Relaxed structures from a DFT study of C at the Σ9 (221)[1-10] symmetric tilt grain boundary in bcc Mo

They can include metastable forms and reference structures, such as a clean host or a free molecule. Learned potentials proposed many of the starting structures, and made any amorphous part.

A periodic cell (CMo144), relaxed in r2SCAN with the first 21 atoms held:
145
Lattice="6.6838 6.6838 0 -6.6838 6.6838 0 0 0 25.7116" pbc="T T T"
Mo -2.228 5.874 0.525
Mo 2.228 5.874 0.525
Mo 0 12.558 0.525
Mo 0 4.36 0.55
Mo -2.228 11.044 0.55
Mo 2.228 11.044 0.55
Mo -2.228 2.847 0.97
Mo 2.228 2.847 0.97
Mo 0 9.531 0.97
Mo 0 1.44 1.784
Mo -2.228 8.124 1.784
Mo 2.228 8.124 1.784
Mo -2.228 5.255 23.908
Mo 2.228 5.255 23.908
Mo 0 11.939 23.908
Mo -4.456 6.87 24.622
Mo 0 6.87 24.622
Mo 4.456 6.87 24.622
Mo 0 1.664 24.924
Mo -2.228 8.348 24.924
Mo 2.228 8.348 24.924
Mo -4.455 6.62 2.272
Mo 0.001 6.618 2.272
Mo 4.456 6.619 2.271
Mo -2.228 5.058 2.834
Mo 2.228 5.059 2.837
Mo 0.001 11.742 2.834
Mo 0.001 3.611 3.24
Mo -2.228 10.295 3.24
Mo 2.229 10.295 3.246
Mo -4.455 8.818 3.795
Mo 0.001 8.819 3.796
Mo 4.457 8.818 3.797
Mo -0.004 0.665 4.356
Mo -2.225 7.348 4.356
Mo 2.228 7.353 4.357
Mo 0 5.85 4.865
Mo 4.456 5.85 4.865
Mo -4.456 5.853 4.865
Mo -2.221 4.36 5.381
Mo 2.228 4.362 5.38
Mo -0.007 11.044 5.381
Mo -0.001 2.877 5.904
Mo -2.226 9.561 5.904
Mo 2.229 9.571 5.902
Mo -4.456 8.073 6.415
Mo 0.003 8.083 6.428
Mo 4.452 8.083 6.428
Mo 2.228 6.601 6.949
Mo -2.217 6.593 6.962
Mo -0.009 13.277 6.962
Mo -4.454 5.114 7.477
Mo 0.018 5.115 7.5
Mo 4.442 5.115 7.499
Mo -2.217 3.631 7.997
Mo 2.228 3.614 7.969
Mo -0.01 10.316 7.998
Mo -0.004 2.13 8.505
Mo -2.223 8.814 8.505
Mo 2.228 8.843 8.502
Mo -4.455 7.312 9.029
Mo 0.011 7.359 9.069
Mo 4.446 7.359 9.069
Mo -2.203 5.858 9.585
Mo 2.228 5.869 9.608
Mo -0.023 12.541 9.584
Mo 0.018 4.352 10.13
Mo -2.244 11.036 10.13
Mo 2.228 11.126 10.112
Mo 2.228 2.804 10.512
Mo -2.165 2.915 10.627
Mo -0.061 9.598 10.628
Mo 0.016 1.449 11.058
Mo -2.24 8.133 11.058
Mo 2.231 8.467 11.06
C 2.228 6.5 11.582
Mo -4.455 6.538 11.723
Mo 0.034 6.51 11.739
Mo 4.423 6.512 11.735
Mo -2.218 5.046 12.086
Mo -0.008 11.73 12.085
Mo 2.228 4.61 12.246
Mo -0.042 0.757 13.384
Mo -2.241 2.301 13.414
Mo -2.185 7.443 13.384
Mo 2.227 7.435 13.408
Mo -4.456 8.908 13.444
Mo 0.011 8.984 13.414
Mo -0.035 3.79 13.871
Mo -2.198 10.472 13.871
Mo 2.227 10.471 13.865
Mo -2.239 5.2 14.673
Mo 2.226 5.189 14.724
Mo 0.01 11.885 14.674
Mo -4.456 6.742 15.126
Mo 0.003 6.729 15.146
Mo 4.452 6.728 15.145
Mo -0.005 1.603 15.709
Mo -2.225 8.286 15.71
Mo 2.227 8.293 15.736
Mo 2.227 3.036 16.143
Mo -2.231 3.051 16.132
Mo 0.002 9.736 16.132
Mo -4.456 4.541 16.684
Mo -0.01 4.535 16.691
Mo 4.464 4.534 16.691
Mo -2.233 6.011 17.239
Mo 0.003 12.694 17.238
Mo 2.227 6.011 17.25
Mo -4.457 7.509 17.752
Mo -0.001 7.511 17.754
Mo 4.455 7.511 17.754
Mo -0.001 2.321 18.262
Mo -2.229 9.006 18.262
Mo 2.227 9.007 18.263
Mo -2.23 3.808 18.794
Mo 2.227 3.81 18.796
Mo 0.001 10.493 18.794
Mo -4.457 5.293 19.31
Mo -0.003 5.292 19.312
Mo 4.456 5.294 19.312
Mo -0.001 0.104 19.848
Mo -2.228 6.787 19.847
Mo 2.227 6.785 19.85
Mo -4.456 8.272 20.368
Mo 0 8.271 20.366
Mo 4.456 8.272 20.366
Mo -0.001 3.083 20.884
Mo -2.228 9.767 20.884
Mo 2.227 9.768 20.886
Mo -2.228 4.561 21.4
Mo 2.227 4.56 21.401
Mo -0.001 11.244 21.4
Mo -4.457 6.063 21.945
Mo -0.001 6.062 21.947
Mo 4.456 6.062 21.946
Mo 0 0.856 22.454
Mo -2.229 7.541 22.454
Mo 2.228 7.542 22.455
Mo -2.228 2.339 23.022
Mo 2.228 2.34 23.021
Mo 0 9.023 23.023
Mo -0.001 3.824 23.501
Mo -2.229 10.509 23.502
Mo 2.228 10.509 23.503

A periodic cell (CMo144), relaxed in r2SCAN with the first 21 atoms held:
145
Lattice="6.6838 6.6838 0 -6.6838 6.6838 0 0 0 25.7116" pbc="T T T"
Mo -2.228 5.874 0.525
Mo 2.228 5.874 0.525
Mo 0 12.558 0.525
Mo 0 4.36 0.55
Mo -2.228 11.044 0.55
Mo 2.228 11.044 0.55
Mo -2.228 2.847 0.97
Mo 2.228 2.847 0.97
Mo 0 9.531 0.97
Mo 0 1.44 1.784
Mo -2.228 8.124 1.784
Mo 2.228 8.124 1.784
Mo -2.228 5.255 23.908
Mo 2.228 5.255 23.908
Mo 0 11.939 23.908
Mo -4.456 6.87 24.622
Mo 0 6.87 24.622
Mo 4.456 6.87 24.622
Mo 0 1.664 24.924
Mo -2.228 8.348 24.924
Mo 2.228 8.348 24.924
Mo -4.46 6.598 2.274
Mo -0.002 6.595 2.269
Mo 4.458 6.597 2.272
Mo -2.234 5.023 2.83
Mo 2.222 5.027 2.832
Mo -0.004 11.71 2.829
Mo -0.004 3.578 3.249
Mo -2.235 10.266 3.243
Mo 2.224 10.262 3.247
Mo -4.465 8.775 3.801
Mo -0.001 8.773 3.791
Mo 4.454 8.775 3.803
Mo -0.007 0.621 4.369
Mo -2.234 7.297 4.354
Mo 2.231 7.29 4.352
Mo -4.467 5.795 4.871
Mo -0.008 5.785 4.868
Mo 4.451 5.793 4.87
Mo -2.237 4.293 5.376
Mo 2.216 4.292 5.386
Mo -0.007 10.988 5.374
Mo -0.005 2.813 5.927
Mo -2.238 9.501 5.88
Mo 2.221 9.493 5.904
Mo -4.464 8.006 6.439
Mo 0.028 7.997 6.392
Mo 4.434 8.003 6.434
Mo -2.245 6.487 6.952
Mo 2.213 6.485 6.962
Mo -0.013 13.203 6.979
Mo -4.47 5.035 7.489
Mo -0.019 5.024 7.501
Mo 4.433 5.015 7.5
Mo -2.26 3.535 8.01
Mo 0.011 10.232 7.995
Mo 2.213 3.499 8.092
Mo -2.084 8.692 8.362
Mo -0.068 2.062 8.501
Mo 2.205 8.734 8.513
Mo 0.016 7.211 9.06
Mo 4.376 7.206 9.054
Mo -4.489 7.292 9.128
Mo -2.273 5.78 9.586
Mo 2.174 5.767 9.634
Mo -0.037 12.419 9.566
C -3.531 9.151 9.732
Mo -0.073 4.283 10.203
Mo -2.341 10.917 10.168
Mo 2.197 10.995 10.166
Mo -2.315 2.812 10.61
Mo -0.022 9.475 10.587
Mo -0.2 1.252 10.929
Mo -2.221 8.018 10.961
Mo 2.193 8.088 11.041
Mo 1.788 2.796 11.146
Mo 4.432 6.443 11.839
Mo -0.063 6.507 11.812
Mo -0.067 11.626 12.046
Mo -2.257 4.98 12.073
Mo 2.166 5.104 12.165
Mo -4.5 6.346 12.15
Mo 0.086 1.013 13.304
Mo -2.221 2.401 13.424
Mo -2.267 7.642 13.359
Mo 2.221 7.56 13.396
Mo -0.003 9.089 13.426
Mo 2.279 2.491 13.669
Mo 2.229 10.601 13.84
Mo 0.015 3.948 13.86
Mo -2.207 10.646 13.882
Mo -2.228 5.37 14.617
Mo 0.022 12.07 14.589
Mo 2.246 5.355 14.73
Mo -0.001 6.836 15.149
Mo 4.487 6.844 15.138
Mo -4.445 6.813 15.178
Mo -0.004 1.695 15.702
Mo -2.195 8.377 15.729
Mo 2.234 8.389 15.713
Mo -2.221 3.161 16.102
Mo 0.011 9.849 16.105
Mo 2.237 3.158 16.19
Mo -4.451 4.63 16.67
Mo -0.004 4.634 16.685
Mo 4.486 4.638 16.687
Mo -2.22 6.097 17.234
Mo 0.008 12.784 17.227
Mo 2.238 6.111 17.256
Mo 4.465 7.599 17.748
Mo -4.45 7.596 17.754
Mo 0.011 7.598 17.755
Mo -0.002 2.398 18.267
Mo -2.212 9.084 18.273
Mo 2.235 9.089 18.258
Mo -2.224 3.878 18.788
Mo 2.236 3.881 18.801
Mo 0.011 10.563 18.791
Mo -4.451 5.358 19.308
Mo 0.003 5.359 19.313
Mo 4.466 5.361 19.313
Mo 0.003 0.16 19.843
Mo -2.223 6.844 19.845
Mo 2.234 6.851 19.85
Mo -4.452 8.322 20.371
Mo 0.009 8.324 20.37
Mo 4.458 8.324 20.368
Mo 0.002 3.128 20.884
Mo -2.221 9.812 20.885
Mo 2.233 9.815 20.884
Mo -2.226 4.6 21.395
Mo 2.231 4.6 21.396
Mo 0.005 11.284 21.395
Mo -4.454 6.094 21.947
Mo 0.002 6.095 21.946
Mo 4.459 6.094 21.946
Mo 0.001 0.883 22.455
Mo -2.225 7.567 22.456
Mo 2.23 7.567 22.456
Mo -2.226 2.36 23.02
Mo 2.23 2.36 23.019
Mo 0.002 9.044 23.02
Mo 0 3.838 23.5
Mo -2.227 10.522 23.5
Mo 2.229 10.522 23.501

A periodic cell (CMo144), relaxed in r2SCAN with the first 21 atoms held:
145
Lattice="6.6838 6.6838 0 -6.6838 6.6838 0 0 0 25.7116" pbc="T T T"
Mo -2.228 5.874 0.525
Mo 2.228 5.874 0.525
Mo 0 12.558 0.525
Mo 0 4.36 0.55
Mo -2.228 11.044 0.55
Mo 2.228 11.044 0.55
Mo -2.228 2.847 0.97
Mo 2.228 2.847 0.97
Mo 0 9.531 0.97
Mo 0 1.44 1.784
Mo -2.228 8.124 1.784
Mo 2.228 8.124 1.784
Mo -2.228 5.255 23.908
Mo 2.228 5.255 23.908
Mo 0 11.939 23.908
Mo -4.456 6.87 24.622
Mo 0 6.87 24.622
Mo 4.456 6.87 24.622
Mo 0 1.664 24.924
Mo -2.228 8.348 24.924
Mo 2.228 8.348 24.924
Mo -4.456 6.637 2.276
Mo 0.001 6.637 2.275
Mo 4.456 6.637 2.273
Mo -2.226 5.082 2.844
Mo 2.229 5.082 2.844
Mo 0.001 11.766 2.844
Mo 0.002 3.634 3.239
Mo -2.226 10.318 3.239
Mo 2.23 10.318 3.239
Mo -4.455 8.848 3.8
Mo 0.001 8.848 3.8
Mo 4.457 8.848 3.8
Mo 0 0.706 4.357
Mo -2.226 7.39 4.356
Mo 2.229 7.39 4.357
Mo -4.454 5.891 4.872
Mo 0.002 5.891 4.874
Mo 4.458 5.891 4.873
Mo -2.226 4.404 5.381
Mo 2.23 4.405 5.379
Mo 0.002 11.088 5.38
Mo 0.002 2.931 5.912
Mo -2.226 9.615 5.912
Mo 2.23 9.613 5.912
Mo -4.454 8.139 6.434
Mo 0.002 8.138 6.435
Mo 4.456 8.138 6.436
Mo -2.225 6.654 6.961
Mo 2.23 6.654 6.962
Mo 0.002 13.338 6.961
Mo -4.452 5.17 7.486
Mo 0.004 5.169 7.487
Mo 4.459 5.17 7.486
Mo -2.225 3.694 8.008
Mo 2.231 3.696 8.014
Mo 0.003 10.378 8.008
Mo 0.001 2.22 8.537
Mo -2.223 8.903 8.537
Mo 2.231 8.898 8.542
Mo -4.453 7.421 9.046
Mo -0.001 7.414 9.055
Mo 4.463 7.414 9.054
Mo -2.224 5.919 9.569
Mo 2.231 5.921 9.564
Mo 0.003 12.603 9.569
Mo -4.453 4.456 10.107
Mo -0.003 4.46 10.125
Mo -2.217 11.144 10.124
Mo -2.229 2.987 10.675
Mo 2.231 2.98 10.652
Mo 0.006 9.671 10.675
Mo 0.004 1.549 11.089
Mo -2.225 8.234 11.089
Mo 2.232 8.224 11.08
Mo -4.453 6.707 11.643
Mo 0.001 6.67 11.671
Mo 4.463 6.669 11.671
Mo 2.233 5.135 12.112
Mo -2.259 5.179 12.137
Mo 0.038 11.864 12.138
Mo 0.012 3.768 12.911
Mo 2.232 10.424 12.903
Mo -2.232 10.452 12.914
Mo -0.045 0.771 13.413
Mo -2.216 2.283 13.383
Mo 2.228 7.446 13.404
Mo -2.18 7.454 13.411
Mo -0.008 8.967 13.383
Mo 2.231 2.306 13.466
Mo -4.453 6.179 14.518
Mo -2.137 4.958 14.702
Mo 2.23 5.167 14.706
Mo -0.084 11.643 14.703
Mo 0.007 6.598 15.093
Mo 4.452 6.596 15.091
C -4.455 8.006 15.441
Mo 0.07 1.523 15.736
Mo -2.293 8.207 15.734
Mo 2.23 8.229 15.722
Mo -2.214 2.92 16.184
Mo -0.009 9.604 16.184
Mo 2.231 3.204 16.253
Mo 2.23 11.107 16.634
Mo -0.011 4.479 16.684
Mo 4.471 4.482 16.683
Mo -2.238 5.922 17.195
Mo 2.23 6.024 17.242
Mo 0.012 12.605 17.196
Mo -4.454 7.411 17.627
Mo -0.016 7.444 17.73
Mo 4.475 7.444 17.731
Mo 0.009 2.268 18.277
Mo -2.235 8.953 18.276
Mo 2.23 8.952 18.274
Mo -2.227 3.74 18.799
Mo 2.23 3.763 18.83
Mo 0.003 10.424 18.799
Mo -4.455 5.235 19.289
Mo -0.007 5.251 19.304
Mo 4.464 5.252 19.304
Mo 0.02 0.051 19.814
Mo -2.245 6.735 19.813
Mo 2.229 6.743 19.843
Mo -4.455 8.219 20.349
Mo -0.002 8.227 20.364
Mo 4.461 8.226 20.364
Mo 0 3.038 20.879
Mo -2.227 9.722 20.879
Mo 2.229 9.729 20.878
Mo -2.226 4.524 21.39
Mo 2.228 4.527 21.399
Mo 0 11.209 21.389
Mo -4.455 6.031 21.931
Mo -0.006 6.031 21.939
Mo 4.462 6.031 21.94
Mo 0.004 0.829 22.44
Mo -2.232 7.512 22.44
Mo 2.229 7.518 22.445
Mo -2.227 2.317 23.015
Mo 2.228 2.317 23.018
Mo -0.002 9.001 23.015
Mo 0 3.81 23.496
Mo -2.229 10.494 23.496
Mo 2.228 10.496 23.495

A periodic cell (Mo144), relaxed in r2SCAN with the first 21 atoms held:
144
Lattice="6.6838 6.6838 0 -6.6838 6.6838 0 0 0 25.7116" pbc="T T T"
Mo -2.228 5.874 0.525
Mo 2.228 5.874 0.525
Mo 0 12.558 0.525
Mo 0 4.36 0.55
Mo -2.228 11.044 0.55
Mo 2.228 11.044 0.55
Mo -2.228 2.847 0.97
Mo 2.228 2.847 0.97
Mo 0 9.531 0.97
Mo 0 1.44 1.784
Mo -2.228 8.124 1.784
Mo 2.228 8.124 1.784
Mo -2.228 5.255 23.908
Mo 2.228 5.255 23.908
Mo 0 11.939 23.908
Mo -4.456 6.87 24.622
Mo 0 6.87 24.622
Mo 4.456 6.87 24.622
Mo 0 1.664 24.924
Mo -2.228 8.348 24.924
Mo 2.228 8.348 24.924
Mo -4.457 6.636 2.281
Mo -0.001 6.636 2.281
Mo 4.455 6.636 2.281
Mo -2.229 5.08 2.846
Mo 2.227 5.08 2.846
Mo -0.001 11.764 2.846
Mo 0.001 3.631 3.244
Mo -2.227 10.315 3.244
Mo 2.228 10.315 3.244
Mo -4.456 8.845 3.804
Mo -0.001 8.845 3.804
Mo 4.455 8.845 3.804
Mo -0.001 0.703 4.363
Mo -2.229 7.387 4.364
Mo 2.227 7.387 4.363
Mo -4.456 5.888 4.879
Mo 0 5.888 4.879
Mo 4.455 5.888 4.879
Mo -2.228 4.401 5.387
Mo 2.228 4.401 5.387
Mo 0 11.085 5.387
Mo -0.001 2.926 5.919
Mo -2.228 9.61 5.919
Mo 2.227 9.61 5.919
Mo -4.457 8.135 6.444
Mo -0.001 8.134 6.444
Mo 4.455 8.134 6.444
Mo -2.228 6.649 6.969
Mo 2.228 6.649 6.969
Mo 0 13.333 6.969
Mo -4.455 5.164 7.496
Mo 0.001 5.164 7.496
Mo 4.457 5.164 7.496
Mo -2.228 3.688 8.021
Mo 2.228 3.688 8.021
Mo 0 10.371 8.021
Mo 0 2.212 8.552
Mo -2.228 8.896 8.552
Mo 2.228 8.896 8.552
Mo -4.456 7.408 9.063
Mo 0 7.408 9.063
Mo 4.456 7.408 9.063
Mo -2.227 5.913 9.578
Mo 2.228 5.913 9.577
Mo 0.001 12.597 9.578
Mo 0 4.452 10.136
Mo -2.227 11.136 10.136
Mo 2.228 11.135 10.136
Mo -2.229 2.98 10.688
Mo 2.227 2.98 10.688
Mo -0.001 9.664 10.688
Mo 0 1.539 11.09
Mo -2.228 8.223 11.09
Mo 2.228 8.223 11.09
Mo -4.455 6.666 11.675
Mo 0 6.666 11.675
Mo 4.456 6.666 11.675
Mo -2.228 5.155 12.132
Mo 2.228 5.155 12.133
Mo 0 11.839 12.132
Mo -0.001 3.783 12.994
Mo -2.228 10.467 12.994
Mo 2.228 10.468 12.994
Mo -0.002 0.772 13.416
Mo -2.229 2.295 13.398
Mo 2.228 2.295 13.398
Mo -2.229 7.456 13.416
Mo 2.226 7.457 13.416
Mo 0 8.979 13.398
Mo -2.227 5.111 14.711
Mo 2.228 5.111 14.711
Mo 0 11.794 14.711
Mo -4.456 6.608 15.076
Mo 0 6.608 15.077
Mo 4.455 6.608 15.077
Mo -0.001 1.543 15.723
Mo -2.229 8.227 15.723
Mo 2.227 8.227 15.723
Mo -2.228 2.976 16.135
Mo 2.228 2.976 16.135
Mo 0 9.659 16.135
Mo -4.456 4.471 16.645
Mo 0 4.471 16.645
Mo 4.456 4.471 16.645
Mo -2.229 5.954 17.21
Mo 2.227 5.954 17.21
Mo -0.001 12.638 17.21
Mo -4.456 7.446 17.721
Mo 0 7.446 17.72
Mo 4.455 7.446 17.72
Mo 0 2.264 18.255
Mo -2.228 8.948 18.255
Mo 2.228 8.948 18.255
Mo -2.228 3.746 18.779
Mo 2.228 3.746 18.779
Mo 0.001 10.43 18.779
Mo -4.457 5.246 19.293
Mo -0.001 5.245 19.293
Mo 4.455 5.245 19.293
Mo -0.001 0.053 19.826
Mo -2.228 6.737 19.826
Mo 2.228 6.737 19.826
Mo -4.456 8.227 20.354
Mo 0 8.227 20.354
Mo 4.456 8.227 20.354
Mo -0.001 3.043 20.867
Mo -2.229 9.727 20.867
Mo 2.227 9.727 20.867
Mo -2.228 4.524 21.383
Mo 2.228 4.524 21.383
Mo 0 11.208 21.383
Mo -4.456 6.03 21.933
Mo 0 6.031 21.933
Mo 4.455 6.031 21.933
Mo 0 0.83 22.439
Mo -2.228 7.514 22.439
Mo 2.228 7.514 22.439
Mo -2.229 2.317 23.009
Mo 2.227 2.317 23.009
Mo -0.001 9.001 23.009
Mo -0.001 3.811 23.491
Mo -2.229 10.495 23.491
Mo 2.227 10.495 23.491

A periodic cell (CMo144), relaxed in r2SCAN with the first 21 atoms held:
145
Lattice="6.6838 6.6838 0 -6.6838 6.6838 0 0 0 25.7116" pbc="T T T"
Mo -2.228 5.874 0.525
Mo 2.228 5.874 0.525
Mo 0 12.558 0.525
Mo 0 4.36 0.55
Mo -2.228 11.044 0.55
Mo 2.228 11.044 0.55
Mo -2.228 2.847 0.97
Mo 2.228 2.847 0.97
Mo 0 9.531 0.97
Mo 0 1.44 1.784
Mo -2.228 8.124 1.784
Mo 2.228 8.124 1.784
Mo -2.228 5.255 23.908
Mo 2.228 5.255 23.908
Mo 0 11.939 23.908
Mo -4.456 6.87 24.622
Mo 0 6.87 24.622
Mo 4.456 6.87 24.622
Mo 0 1.664 24.924
Mo -2.228 8.348 24.924
Mo 2.228 8.348 24.924
Mo -4.454 6.614 2.274
Mo 0.003 6.615 2.274
Mo 4.459 6.613 2.276
Mo -2.222 5.05 2.837
Mo 2.232 5.05 2.839
Mo 0.004 11.733 2.837
Mo 0.005 3.602 3.247
Mo -2.221 10.285 3.245
Mo 2.233 10.286 3.247
Mo -4.451 8.805 3.802
Mo 0.006 8.806 3.8
Mo 4.459 8.806 3.804
Mo 0.004 0.654 4.365
Mo -2.223 7.335 4.362
Mo 2.235 7.335 4.363
Mo -4.45 5.834 4.87
Mo 0.008 5.834 4.873
Mo 4.464 5.836 4.872
Mo -2.22 4.342 5.386
Mo 2.237 4.342 5.381
Mo 0.007 11.029 5.385
Mo 0.004 2.859 5.914
Mo -2.215 9.544 5.91
Mo 2.237 9.547 5.918
Mo -4.448 8.061 6.435
Mo 0.014 8.057 6.426
Mo 4.464 8.063 6.442
Mo -2.22 6.567 6.967
Mo 2.243 6.574 6.971
Mo 0.006 13.257 6.971
Mo -4.446 5.089 7.491
Mo 0.009 5.086 7.496
Mo 4.467 5.09 7.495
Mo -2.211 3.6 8.018
Mo 2.236 3.603 7.991
Mo 0.011 10.284 8.01
Mo 0.008 2.123 8.54
Mo -2.184 8.796 8.504
Mo 2.233 8.804 8.529
Mo -4.453 7.289 9.058
Mo 0.015 7.295 9.059
Mo 4.481 7.321 9.092
Mo -2.221 5.829 9.585
Mo 2.241 5.827 9.578
Mo 0.005 12.52 9.591
Mo 2.225 11.031 10.142
Mo -2.209 11.057 10.142
Mo 0.011 4.341 10.21
Mo 2.365 2.808 10.517
Mo -2.274 2.871 10.642
Mo 0.008 9.564 10.635
Mo -2.195 8.118 11.047
Mo 0.033 1.516 11.118
Mo 2.229 8.11 11.056
Mo -4.444 6.495 11.736
Mo -0.013 6.586 11.74
Mo 4.445 6.52 11.754
C 0.872 3.338 11.948
Mo -2.247 5.036 12.072
Mo 2.189 5.023 12.067
Mo 0.002 11.721 12.078
Mo -0.034 0.713 13.41
Mo -2.282 2.304 13.415
Mo 2.219 2.299 13.379
Mo -2.24 7.475 13.386
Mo 2.2 7.496 13.392
Mo -0.018 9.006 13.415
Mo -0.035 3.806 13.822
Mo -2.253 10.507 13.825
Mo 2.204 10.513 13.832
Mo -2.263 5.231 14.655
Mo 2.215 5.238 14.655
Mo -0.028 11.889 14.673
Mo -4.478 6.744 15.133
Mo -0.026 6.73 15.137
Mo 4.432 6.74 15.145
Mo -0.02 1.63 15.688
Mo -2.248 8.304 15.697
Mo 2.206 8.301 15.714
Mo -2.252 3.07 16.118
Mo 2.207 3.07 16.107
Mo -0.019 9.743 16.122
Mo -4.476 4.548 16.676
Mo 4.433 4.548 16.673
Mo -0.019 4.553 16.672
Mo -2.252 6.022 17.23
Mo 2.21 6.024 17.234
Mo -0.016 12.702 17.238
Mo -4.477 7.527 17.737
Mo -0.019 7.525 17.739
Mo 4.441 7.527 17.74
Mo -0.016 2.336 18.252
Mo -2.246 9.016 18.252
Mo 2.211 9.018 18.257
Mo -2.243 3.818 18.782
Mo 2.215 3.817 18.783
Mo -0.017 10.502 18.785
Mo -4.469 5.301 19.306
Mo -0.015 5.302 19.301
Mo 4.441 5.3 19.305
Mo -0.012 0.112 19.839
Mo -2.242 6.795 19.837
Mo 2.217 6.794 19.839
Mo -4.467 8.279 20.359
Mo -0.011 8.277 20.361
Mo 4.445 8.279 20.361
Mo -0.01 3.089 20.874
Mo -2.238 9.772 20.875
Mo 2.217 9.773 20.875
Mo -2.236 4.565 21.395
Mo 2.218 4.565 21.393
Mo -0.009 11.248 21.394
Mo -4.463 6.066 21.94
Mo -0.008 6.066 21.939
Mo 4.449 6.066 21.94
Mo -0.006 0.859 22.45
Mo -2.235 7.543 22.451
Mo 2.221 7.543 22.451
Mo -2.233 2.34 23.014
Mo 2.223 2.341 23.014
Mo -0.005 9.025 23.015
Mo -0.004 3.826 23.498
Mo -2.233 10.51 23.498
Mo 2.223 10.51 23.497

A periodic cell (CMo144), relaxed in r2SCAN with the first 21 atoms held:
145
Lattice="6.6838 6.6838 0 -6.6838 6.6838 0 0 0 25.7116" pbc="T T T"
Mo -2.228 5.874 0.525
Mo 2.228 5.874 0.525
Mo 0 12.558 0.525
Mo 0 4.36 0.55
Mo -2.228 11.044 0.55
Mo 2.228 11.044 0.55
Mo -2.228 2.847 0.97
Mo 2.228 2.847 0.97
Mo 0 9.531 0.97
Mo 0 1.44 1.784
Mo -2.228 8.124 1.784
Mo 2.228 8.124 1.784
Mo -2.228 5.255 23.908
Mo 2.228 5.255 23.908
Mo 0 11.939 23.908
Mo -4.456 6.87 24.622
Mo 0 6.87 24.622
Mo 4.456 6.87 24.622
Mo 0 1.664 24.924
Mo -2.228 8.348 24.924
Mo 2.228 8.348 24.924
Mo -4.454 6.631 2.275
Mo 0.002 6.631 2.274
Mo 4.458 6.631 2.272
Mo -2.223 5.073 2.84
Mo 2.233 5.072 2.839
Mo 0.005 11.757 2.839
Mo 0.005 3.625 3.24
Mo -2.222 10.309 3.24
Mo 2.233 10.309 3.24
Mo -4.451 8.836 3.799
Mo 0.006 8.836 3.8
Mo 4.46 8.837 3.796
Mo 0.007 0.689 4.357
Mo -2.222 7.374 4.36
Mo 2.234 7.373 4.356
Mo -4.447 5.874 4.868
Mo 0.008 5.874 4.868
Mo 4.463 5.875 4.868
Mo -2.219 4.391 5.381
Mo 2.233 4.386 5.381
Mo 0.012 11.069 5.381
Mo 0.01 2.911 5.908
Mo -2.219 9.593 5.908
Mo 2.237 9.594 5.909
Mo -4.443 8.116 6.431
Mo 0.006 8.115 6.431
Mo 4.467 8.119 6.422
Mo -2.215 6.631 6.961
Mo 2.235 6.628 6.958
Mo 0.016 13.313 6.957
Mo 4.468 5.146 7.477
Mo -4.442 5.151 7.484
Mo 0.015 5.151 7.486
Mo -2.214 3.672 8.001
Mo 2.247 3.664 8.007
Mo 0.008 10.348 8.006
Mo 0.02 2.199 8.52
Mo -2.214 8.874 8.537
Mo 2.236 8.884 8.512
Mo 4.47 7.396 9.02
Mo -4.437 7.383 9.057
Mo 0.014 7.385 9.06
Mo -2.211 5.902 9.57
Mo 2.238 5.905 9.566
Mo 0.024 12.587 9.561
Mo 0.029 4.436 10.139
Mo -2.213 11.116 10.112
Mo 2.24 11.117 10.134
Mo -2.207 2.97 10.628
Mo 2.254 2.974 10.682
Mo 0.009 9.65 10.672
Mo 0.042 1.541 11.043
Mo 2.232 8.223 11.039
Mo -2.212 8.196 11.063
Mo 4.488 6.709 11.562
Mo -4.431 6.603 11.697
Mo 0.019 6.593 11.706
Mo -2.208 5.128 12.062
Mo 2.281 5.178 12.131
Mo -0.004 11.856 12.102
Mo -2.204 10.512 12.989
Mo -2.191 2.409 13.347
Mo 0.047 0.843 13.384
Mo 2.254 2.328 13.385
Mo -2.216 7.469 13.401
Mo 2.248 7.534 13.354
Mo 0.022 8.982 13.373
Mo 0.013 3.833 13.771
Mo 2.259 10.502 13.759
Mo 4.535 6.321 14.208
Mo -2.223 5.206 14.659
Mo 0.112 11.775 14.701
Mo 2.177 5.131 14.756
Mo -4.442 6.702 15.121
Mo 0.003 6.701 15.123
Mo -0.004 1.559 15.719
Mo 2.339 8.159 15.721
Mo -2.225 8.306 15.709
C 3.539 6.37 16.019
Mo -2.207 3.031 16.083
Mo 0.038 9.668 16.134
Mo 2.21 2.988 16.164
Mo 4.477 4.548 16.629
Mo -4.417 4.457 16.664
Mo -0.046 4.477 16.672
Mo -2.232 5.985 17.219
Mo 0.034 12.654 17.218
Mo 2.061 5.905 17.375
Mo 4.466 7.428 17.645
Mo -4.451 7.461 17.736
Mo -0.022 7.492 17.74
Mo -0.007 2.278 18.256
Mo -2.23 8.973 18.257
Mo 2.231 8.955 18.261
Mo -2.235 3.749 18.786
Mo 2.219 3.735 18.811
Mo 0.003 10.457 18.774
Mo -0.051 5.248 19.34
Mo -4.453 5.254 19.298
Mo 4.447 5.252 19.297
Mo -0.011 0.066 19.825
Mo -2.235 6.749 19.843
Mo 2.225 6.758 19.867
Mo -4.459 8.232 20.367
Mo -0.007 8.246 20.364
Mo 4.455 8.233 20.352
Mo -0.009 3.044 20.879
Mo -2.227 9.741 20.875
Mo 2.223 9.739 20.875
Mo -2.243 4.524 21.403
Mo 2.223 4.534 21.401
Mo -0.004 11.22 21.386
Mo -4.463 6.04 21.935
Mo -0.006 6.038 21.949
Mo 4.457 6.042 21.942
Mo -0.006 0.835 22.445
Mo -2.23 7.52 22.449
Mo 2.228 7.525 22.451
Mo -2.233 2.324 23.021
Mo 2.227 2.322 23.018
Mo -0.002 9.01 23.018
Mo -0.005 3.813 23.498
Mo -2.229 10.499 23.496
Mo 2.222 10.498 23.498
